Relaxed structures: P43212 SiO2(001) on I-4 Cu2ZnSnS4(001)

1 cell of SiO2(001) on 2 of Cu2ZnSnS4(001), with [100] along [110]; the film is strained by +1.5% and +1.5% in the plane and −1.9% along its normal. The learned potential PET-MAD placed the film on the substrate, for up to three pairs of terminations. DFT then relaxed up to 6 Å on each side of the interface, with the rest of the substrate held and the rest of the film rigid, and the same atoms of each slab alone.

The interface (20 Cu, 54 O, 40 S, 27 Si, 10 Sn and 10 Zn atoms), relaxed in r2SCAN+rVV10:
161
Lattice="5.3958 5.3958 0 -5.3958 5.3958 0 0 0 60.48" pbc="T T F"
Sn -2.011 4.812 7.429
Cu -0.123 2.827 8.348
S 1.45 4.235 8.547
S 3.944 6.588 8.548
S -4.053 4.078 8.649
S -1.204 6.821 8.63
Zn 2.673 2.724 9.72
Cu 0.039 0.102 9.82
Zn 2.616 7.963 9.804
Cu -0.026 5.345 9.881
S -1.45 4.073 11.235
S 4.023 4.155 11.165
S -3.949 6.685 11.219
S 1.371 6.588 11.254
Sn -0.009 8.102 12.545
Sn 0.007 2.693 12.561
Cu -2.689 5.389 12.603
Cu 2.738 5.356 12.597
S -3.968 4.091 13.995
S 1.427 4.091 13.995
S -1.427 6.701 13.995
S 3.968 6.701 13.995
Zn 0 0 15.295
Cu -2.698 2.698 15.295
Cu 2.698 2.698 15.295
Zn 0 5.396 15.295
S 1.305 1.427 16.595
S -1.305 3.968 16.595
S 1.305 6.823 16.595
S -1.305 9.364 16.595
Cu 0 2.698 17.987
Sn -2.698 5.396 17.987
Sn 2.698 5.396 17.987
Cu 0 8.094 17.987
S -1.27 1.393 19.38
S 1.27 4.003 19.38
S -1.27 6.789 19.38
S 1.27 9.399 19.38
Cu 0 0 20.68
Zn -2.698 2.698 20.68
Zn 2.698 2.698 20.68
Cu 0 5.396 20.68
S -1.393 4.125 21.979
S 4.003 4.125 21.979
S -4.003 6.666 21.979
S 1.393 6.666 21.979
Sn 0 2.698 23.372
Cu -2.698 5.396 23.372
Cu 2.698 5.396 23.372
Sn 0 8.094 23.372
S -3.968 4.091 24.764
S 1.427 4.091 24.764
S -1.427 6.701 24.764
S 3.968 6.701 24.764
Zn 0 0 26.064
Cu -2.698 2.698 26.064
Cu 2.698 2.698 26.064
Zn 0 5.396 26.064
S 1.305 1.427 27.364
S -1.305 3.968 27.364
S 1.305 6.823 27.364
S -1.305 9.364 27.364
Sn -2.699 5.394 28.724
Cu -0.001 8.101 28.704
Cu -0.027 2.663 28.839
Sn 2.736 5.409 28.78
S -1.38 6.917 30.087
S 1.288 9.381 30.062
S 1.139 4.19 30.194
S -1.198 1.245 30.305
Zn 2.276 2.515 31.19
Zn 2.656 8.015 31.405
Cu -0.126 5.67 31.532
Cu -5.05 5.301 31.655
S -1.421 4.1 32.539
S 1.005 7.153 32.763
S -3.836 6.726 32.956
S -0.081 8.938 33.222
Cu -2.117 5.761 33.958
Sn -0.176 2.716 34.117
O 3.728 6.732 34.428
O -0.886 5.61 35.432
Si 0.472 9.103 35.361
Si 2.65 6.755 35.639
O 1.614 8.016 35.598
O 1.772 5.372 35.829
Si 0.288 4.671 35.868
O -4.4 5.15 35.94
O -0.931 8.758 36.062
O -2.788 7.044 36.862
O 3.518 7.079 36.97
O 0.03 3.713 37.171
Si -3.831 5.891 37.297
Si -1.65 8.087 37.34
Si -0.725 2.411 37.829
O 0.38 1.256 38.102
O 3.06 3.903 38.152
O -0.518 7.345 38.22
O -3.155 4.795 38.27
O 1.374 5.759 39.049
O -1.465 2.946 39.157
Si -2.769 3.831 39.521
Si 2.454 4.624 39.451
Si 0.441 7.009 39.472
O 1.355 8.286 39.869
O 3.672 5.324 40.239
O 1.72 3.489 40.33
O -0.493 6.632 40.729
O -2.347 4.689 40.813
O 0.092 1.609 41.163
Si 1.348 2.537 41.576
Si -1.658 5.921 41.594
Si 4.361 5.922 41.562
O -2.78 7.015 41.976
O -0.342 10.09 42.346
O 3.215 6.645 42.441
O 0.96 3.464 42.837
O -0.984 5.316 42.921
O 1.34 8.278 43.276
Si 0.248 4.628 43.702
Si 2.263 7.018 43.687
Si 0.253 9.402 43.671
O 1.341 5.753 44.083
O -4.426 5.156 44.55
O -0.975 8.71 44.454
O 3.191 7.402 44.947
O -0.355 3.954 45.029
O -2.791 7.03 45.383
Si -1.042 2.722 45.812
Si -4.049 6.106 45.796
Si -1.665 8.116 45.779
O 0.082 1.632 46.198
O 3.039 3.949 46.562
O -0.518 7.396 46.659
O -1.717 3.326 47.139
O -3.661 5.177 47.054
O 1.361 5.765 47.49
Si -2.942 4.019 47.933
Si 2.525 4.707 47.878
Si 0.422 7.015 47.905
O 1.325 8.3 48.337
O 3.828 5.436 48.512
O 1.873 3.605 48.862
O -0.54 6.616 49.143
O -2.3 4.676 49.245
O -0.133 2.037 49.632
Si 4.332 6.129 49.891
Si 1.312 2.652 50.027
Si -1.745 5.985 50.04
O -3.086 6.83 50.303
O 2.965 6.509 50.65
O -0.079 10.46 50.66
Si 0.072 8.956 51.177
O 1.13 3.661 51.332
O -1.014 5.295 51.353
O -1.129 8.035 51.357
O 1.565 8.568 51.531
Si 0.487 5.038 51.74
Si 2.508 7.279 52.061
O 1.299 6.115 52.525
O -1.784 2.236 53.049

The strained slab of P43212 SiO2(001) alone (54 O and 27 Si atoms), relaxed in r2SCAN+rVV10:
81
Lattice="5.3958 5.3958 0 -5.3958 5.3958 0 0 0 32" pbc="T T F"
O 3.497 6.52 6.69
O 1.193 8.104 7.126
Si 2.346 6.912 7.609
Si 0.352 9.129 7.956
O 1.329 5.653 8.089
O -1.117 8.788 8.357
O -4.392 5.066 8.473
Si -0.099 5.262 8.598
O -1.264 6.264 8.695
O -0.341 3.72 8.872
O 2.753 7.64 9.05
O -3.272 7.302 9.499
Si -1.768 7.926 9.643
Si -1.25 2.647 9.744
Si -4.272 6.096 9.772
O -0.33 1.353 10.045
O 3.101 3.909 10.48
O -0.538 7.499 10.649
O -3.753 5.172 10.985
O -1.682 3.43 11.086
O 1.338 5.745 11.366
Si 2.473 4.605 11.77
Si 0.432 7.027 11.836
Si -2.975 4.038 11.853
O 1.35 8.294 12.23
O 3.667 5.331 12.6
O 1.715 3.497 12.691
O -0.497 6.64 13.09
O -2.352 4.697 13.174
O 0.088 1.617 13.524
Si 1.343 2.545 13.937
Si 4.356 5.93 13.923
Si -1.662 5.929 13.954
O -2.785 7.023 14.337
O -0.347 10.098 14.707
O 3.211 6.652 14.802
O 0.956 3.472 15.197
O -0.988 5.324 15.281
O 1.335 8.286 15.636
Si 2.259 7.026 16.048
Si 0.249 9.41 16.032
Si 0.244 4.636 16.062
O 1.336 5.76 16.443
O -0.98 8.717 16.815
O -4.431 5.164 16.911
O 3.186 7.41 17.308
O -0.359 3.962 17.39
O -2.795 7.038 17.744
Si -1.67 8.123 18.139
Si -1.047 2.73 18.173
Si -4.054 6.114 18.156
O 0.078 1.64 18.558
O 3.035 3.957 18.923
O -0.523 7.404 19.02
O -3.666 5.185 19.414
O -1.722 3.334 19.5
O 1.357 5.773 19.851
Si 2.52 4.715 20.238
Si -2.947 4.027 20.294
Si 0.418 7.023 20.266
O 1.321 8.308 20.698
O 3.823 5.444 20.873
O 1.869 3.612 21.223
O -0.545 6.624 21.504
O -2.305 4.684 21.605
O -0.138 2.045 21.993
Si 4.327 6.137 22.252
Si 1.308 2.66 22.387
Si -1.749 5.992 22.4
O -3.091 6.837 22.664
O 2.961 6.517 23.011
O -0.084 10.468 23.021
Si 0.068 8.964 23.537
O 1.126 3.668 23.693
O -1.018 5.303 23.713
O -1.133 8.043 23.718
O 1.56 8.576 23.892
Si 0.482 5.046 24.101
Si 2.503 7.287 24.422
O 1.295 6.123 24.886
O -1.788 2.243 25.41

The interface (20 Cu, 54 O, 40 S, 27 Si, 10 Sn and 10 Zn atoms), relaxed in r2SCAN+rVV10:
161
Lattice="5.3958 5.3958 0 -5.3958 5.3958 0 0 0 60.48" pbc="T T F"
Sn -2.011 4.812 6.988
Cu -0.123 2.827 7.908
S 1.45 4.235 8.106
S 3.944 6.588 8.108
S -4.053 4.078 8.208
S -1.204 6.821 8.19
Zn 2.673 2.724 9.279
Cu 0.039 0.102 9.379
Cu -0.026 5.345 9.441
Zn 2.616 7.963 9.363
S 4.023 4.155 10.724
S -1.45 4.073 10.794
S 1.371 6.588 10.813
S -3.949 6.685 10.779
Sn 0.007 2.693 12.121
Sn -0.009 8.102 12.104
Cu -2.689 5.389 12.163
Cu 2.738 5.356 12.156
S -3.968 4.091 13.554
S 1.427 4.091 13.554
S -1.427 6.701 13.554
S 3.968 6.701 13.554
Zn 0 0 14.854
Cu -2.698 2.698 14.854
Cu 2.698 2.698 14.854
Zn 0 5.396 14.854
S 1.305 1.427 16.154
S -1.305 3.968 16.154
S 1.305 6.823 16.154
S -1.305 9.364 16.154
Cu 0 2.698 17.547
Sn -2.698 5.396 17.547
Sn 2.698 5.396 17.547
Cu 0 8.094 17.547
S -1.27 1.393 18.939
S 1.27 4.003 18.939
S -1.27 6.789 18.939
S 1.27 9.399 18.939
Cu 0 0 20.239
Zn -2.698 2.698 20.239
Zn 2.698 2.698 20.239
Cu 0 5.396 20.239
S -1.393 4.125 21.539
S 4.003 4.125 21.539
S -4.003 6.666 21.539
S 1.393 6.666 21.539
Sn 0 2.698 22.931
Cu -2.698 5.396 22.931
Cu 2.698 5.396 22.931
Sn 0 8.094 22.931
S -3.968 4.091 24.323
S 1.427 4.091 24.323
S -1.427 6.701 24.323
S 3.968 6.701 24.323
Zn 0 0 25.623
Cu -2.698 2.698 25.623
Cu 2.698 2.698 25.623
Zn 0 5.396 25.623
S 1.305 1.427 26.923
S -1.305 3.968 26.923
S 1.305 6.823 26.923
S -1.305 9.364 26.923
Cu -0.022 2.675 28.211
Sn 2.693 5.399 28.307
Cu 0.025 8.115 28.333
Sn -2.701 5.385 28.4
S -1.234 1.425 29.621
S 1.214 3.955 29.576
S -1.206 6.824 29.778
S 1.257 9.33 29.844
Zn 2.732 2.845 30.94
Cu 5.235 5.322 30.993
Cu 0.141 5.422 30.983
Zn 2.718 7.916 31.093
S -3.966 6.662 32.17
S -1.42 4.178 32.341
S 3.478 4.603 32.278
S 1.887 6.078 32.296
Sn 0.235 2.85 33.512
Cu -2.764 5.399 33.561
O -1.021 1.513 34.323
O 2.547 5.167 35.379
Si 1.44 4.017 35.527
O -3.205 5.736 35.477
Si 3.82 6.147 35.572
O 4.979 5.202 36.242
O 0.158 4.684 36.285
O 2.071 2.865 36.551
Si -2.907 6.71 36.632
O 3.406 7.251 36.702
O 1.443 8.944 37.313
O -1.475 6.512 37.361
Si 0.379 10.119 37.509
Si -0.563 5.188 37.62
Si -2.564 2.852 37.788
O -4.108 6.097 38.12
O -1.506 4.005 38.199
O -0.698 9.654 38.612
O 0.544 5.597 38.714
O 2.523 7.385 39.122
O -2.712 7.868 39.323
Si 3.637 3.73 39.695
Si 1.677 6.149 39.708
Si -3.769 6.722 39.685
O 2.661 4.926 40.084
O 0.343 1.964 40.454
O -3.1 5.525 40.546
O -0.888 8.668 40.944
O 0.966 6.725 41.028
O -1.473 3.645 41.378
Si -0.346 2.562 41.777
Si -2.728 4.574 41.791
Si 0.277 7.957 41.809
O 1.4 9.051 42.191
O -1.038 1.334 42.561
O 0.8 3.285 42.657
O -2.341 5.5 43.052
O -0.397 7.352 43.136
O 2.675 4.918 43.491
Si 1.752 3.658 43.902
Si 3.762 6.042 43.886
Si -1.629 6.664 43.917
O -2.722 7.789 44.298
O 4.991 5.35 44.669
O 3.045 7.192 44.765
O 0.824 4.043 45.162
O -1.026 5.99 45.245
O 1.41 9.066 45.598
Si -2.727 2.746 46.011
Si -0.338 4.758 46.027
Si 0.284 10.152 45.994
O -1.463 3.668 46.413
O -4.42 5.985 46.777
O -0.862 9.432 46.874
O 2.28 7.213 47.269
O 0.336 5.362 47.354
O -2.742 7.801 47.705
Si 3.597 3.654 48.118
Si 1.573 6.046 48.137
Si -3.71 6.565 48.093
O 2.657 4.909 48.53
O -2.879 5.327 48.718
O 0.522 1.728 49.093
O -0.823 8.684 49.344
O 1.018 6.719 49.495
O -1.286 3.538 49.915
Si -2.549 4.562 50.117
Si 0.362 8.013 50.235
Si -0.347 2.303 50.312
O 1.537 9.093 50.524
O 4.145 6.472 50.899
O -2.218 5.735 51.154
O 0.741 2.754 51.465
O -0.309 7.548 51.604
O 2.671 4.538 51.773
Si 2.106 3.11 52.143
Si 3.313 5.983 52.177
Si -1.226 6.376 52.331
O -2.453 7.492 52.973
O -0.488 5.384 53.224
O 3.17 6.672 53.499

The strained slab of P43212 SiO2(001) alone (54 O and 27 Si atoms), relaxed in r2SCAN+rVV10:
81
Lattice="5.3958 5.3958 0 -5.3958 5.3958 0 0 0 33.6" pbc="T T F"
O 4.413 6.253 7.191
O 2.107 4.679 7.754
Si 3.554 5.525 8.211
Si 1.498 3.676 8.781
O 4.119 4.148 9.032
O 1.946 2.199 9.075
O -4.288 5.072 9.302
O 3.009 6.46 9.486
O 0.284 4.224 9.613
O 0.967 8.085 9.873
Si -3.386 6.208 9.957
Si 0.031 9.406 9.956
O -1.801 5.877 10.204
Si 2.436 7.617 10.415
Si -0.841 4.66 10.731
O -1.861 3.398 10.805
O -4.21 6.347 11.337
O -0.619 9.498 11.492
O 2.073 7.015 11.85
O 0.11 5.129 12.006
O -2.601 7.874 12.361
Si 3.725 3.758 12.688
Si 1.411 5.888 12.752
Si -3.712 6.786 12.789
O 2.675 4.922 13.129
O 0.357 1.959 13.499
O -3.086 5.521 13.591
O -0.874 8.664 13.989
O 0.98 6.721 14.073
O -1.459 3.641 14.424
Si -0.332 2.558 14.822
Si -2.715 4.569 14.836
Si 0.291 7.953 14.854
O 1.414 9.047 15.236
O -1.024 1.33 15.606
O 0.814 3.281 15.702
O -2.327 5.495 16.097
O -0.383 7.348 16.181
O 2.689 4.914 16.536
Si 1.766 3.654 16.947
Si 3.776 6.038 16.931
Si -1.615 6.66 16.962
O -2.708 7.784 17.343
O 5.005 5.345 17.715
O 3.059 7.188 17.81
O 0.838 4.038 18.208
O -1.012 5.986 18.29
O 1.424 9.062 18.643
Si 0.298 10.147 19.039
Si -2.713 2.742 19.056
Si -0.324 4.754 19.072
O -1.449 3.663 19.458
O -4.406 5.981 19.822
O -0.848 9.428 19.92
O 2.294 7.209 20.314
O 0.35 5.357 20.4
O -2.728 7.797 20.75
Si -3.696 6.561 21.138
Si 3.611 3.65 21.163
Si 1.586 6.042 21.182
O 2.671 4.904 21.576
O -2.866 5.322 21.764
O 0.536 1.724 22.138
O -0.809 8.68 22.39
O 1.032 6.715 22.54
O -1.272 3.533 22.96
Si -2.535 4.557 23.162
Si 0.376 8.009 23.281
Si -0.333 2.298 23.357
O 1.551 9.088 23.57
O 4.159 6.468 23.944
O -2.204 5.731 24.2
O 0.755 2.749 24.51
O -0.295 7.543 24.649
O 2.685 4.534 24.819
Si 2.12 3.106 25.188
Si 3.327 5.979 25.222
Si -1.212 6.372 25.376
O -2.439 7.488 26.018
O -0.474 5.379 26.269
O 3.184 6.668 26.545

The interface (20 Cu, 54 O, 40 S, 27 Si, 10 Sn and 10 Zn atoms), relaxed in r2SCAN+rVV10:
161
Lattice="5.3958 5.3958 0 -5.3958 5.3958 0 0 0 60.48" pbc="T T F"
Cu 2.668 2.717 7.414
Zn 0.033 10.752 7.587
S -1.291 3.991 7.974
S 1.276 6.786 7.97
S 1.306 1.464 8.37
S -1.312 9.31 8.365
Cu -0.228 2.874 9.587
Sn -2.445 5.202 9.562
Sn 2.458 5.595 9.552
Cu 0.237 7.917 9.584
S -1.304 1.371 10.958
S 1.247 4.002 10.955
S -1.238 6.794 10.961
S 1.303 9.428 10.954
Zn 2.698 2.699 12.235
Cu 5.391 5.397 12.247
Zn -2.701 2.701 12.264
Cu 0.001 5.392 12.278
S -1.393 4.125 13.555
S 4.003 4.125 13.555
S -4.003 6.666 13.555
S 1.393 6.666 13.555
Sn 0 2.698 14.947
Cu -2.698 5.396 14.947
Cu 2.698 5.396 14.947
Sn 0 8.094 14.947
S -3.968 4.091 16.339
S 1.427 4.091 16.339
S -1.427 6.701 16.339
S 3.968 6.701 16.339
Zn 0 0 17.639
Cu -2.698 2.698 17.639
Cu 2.698 2.698 17.639
Zn 0 5.396 17.639
S 1.305 1.427 18.939
S -1.305 3.968 18.939
S 1.305 6.823 18.939
S -1.305 9.364 18.939
Cu 0 2.698 20.331
Sn -2.698 5.396 20.331
Sn 2.698 5.396 20.331
Cu 0 8.094 20.331
S -1.27 1.393 21.724
S 1.27 4.003 21.724
S -1.27 6.789 21.724
S 1.27 9.399 21.724
Cu 0 0 23.024
Zn -2.698 2.698 23.024
Zn 2.698 2.698 23.024
Cu 0 5.396 23.024
S -1.393 4.125 24.323
S 4.003 4.125 24.323
S -4.003 6.666 24.323
S 1.393 6.666 24.323
Sn 0 2.698 25.716
Cu -2.698 5.396 25.716
Cu 2.698 5.396 25.716
Sn 0 8.094 25.716
S -3.968 4.091 27.108
S 1.427 4.091 27.108
S -1.427 6.701 27.108
S 3.968 6.701 27.108
Cu -2.641 2.742 28.396
Cu 2.68 2.68 28.387
Zn -5.363 5.412 28.393
Zn -0.047 5.379 28.463
S 1.357 6.818 29.647
S -1.251 9.326 29.64
S 1.317 1.448 29.698
S -1.422 4.03 29.81
Cu 0.155 8.187 30.927
Cu 0.091 2.865 31.009
Sn 2.844 5.456 31.036
Sn -3.007 5.282 31.31
S -0.871 1.19 32.327
S 1.524 4.058 32.353
S 1.256 8.909 32.734
Cu -0.186 5.264 32.903
S -1.78 6.696 32.967
Zn -1.946 2.39 33.838
O -0.66 3.834 34.263
O 1.686 2.427 34.893
Si -2.786 6.518 34.916
Si 1.212 9.053 35.062
O -3.658 5.183 35.206
O 2.188 7.834 35.234
Si 0.324 3.202 35.348
O -0.59 1.965 35.892
O -1.63 6.628 36.031
O -0.092 8.774 36.002
O 0.812 4.319 36.4
O 2.936 5.854 37.047
Si -0.679 7.563 36.963
Si -1.326 1.578 37.261
Si 1.469 5.323 37.467
O 0.46 6.604 37.63
O -1.898 2.93 37.944
O -0.107 0.958 38.113
O -1.583 8.23 38.133
O 1.745 4.42 38.806
O -3.547 4.779 38.852
Si 2.727 3.208 39.294
Si -2.472 3.644 39.264
Si -4.481 6.026 39.291
O 1.834 1.902 39.679
O -1.245 4.335 40.049
O 2.198 7.897 40.141
O -0.014 0.248 40.539
O 3.528 3.701 40.623
O 0.571 6.017 40.974
Si -0.556 4.934 41.372
Si 4.217 4.933 41.404
Si 1.827 6.945 41.386
O 3.094 6.027 41.786
O 0.137 3.706 42.156
O -1.701 5.657 42.252
O 1.439 7.871 42.647
O -0.505 9.723 42.731
O 1.819 1.894 43.086
Si 0.732 3.018 43.481
Si -2.653 6.03 43.497
Si 0.727 9.036 43.512
O -3.576 4.764 43.893
O -0.496 2.325 44.264
O 1.449 4.168 44.36
O -1.726 6.414 44.757
O 0.124 8.361 44.84
O 3.084 6.042 45.193
Si -1.186 1.732 45.589
Si 1.826 5.118 45.606
Si -0.563 7.13 45.622
O 0.561 6.039 46.008
O -1.877 2.961 46.372
O -0.039 1.012 46.469
O 2.214 4.189 46.864
O -1.238 7.733 46.949
O -3.555 4.777 47.3
Si 2.922 3.022 47.732
Si -2.587 3.541 47.688
Si -4.499 6.026 47.713
O 1.837 1.884 48.125
O 1.978 7.698 48.313
O -1.424 4.1 48.688
O -0.079 0.264 48.939
O 3.477 3.695 49.09
O 0.384 5.909 49.51
Si 1.647 6.933 49.712
Si 4.132 4.989 49.83
Si -0.555 4.674 49.907
O 2.957 6.068 50.119
O 0.349 3.448 50.494
O 1.316 8.107 50.749
O -1.642 5.125 51.06
O -0.592 9.919 51.199
O -3.573 6.91 51.368
Si -3.007 5.481 51.738
Si 1.181 2.959 51.772
Si 0.324 8.748 51.926
O -3.844 4.468 52.568
O -0.414 7.755 52.819
O 1.325 3.648 53.094
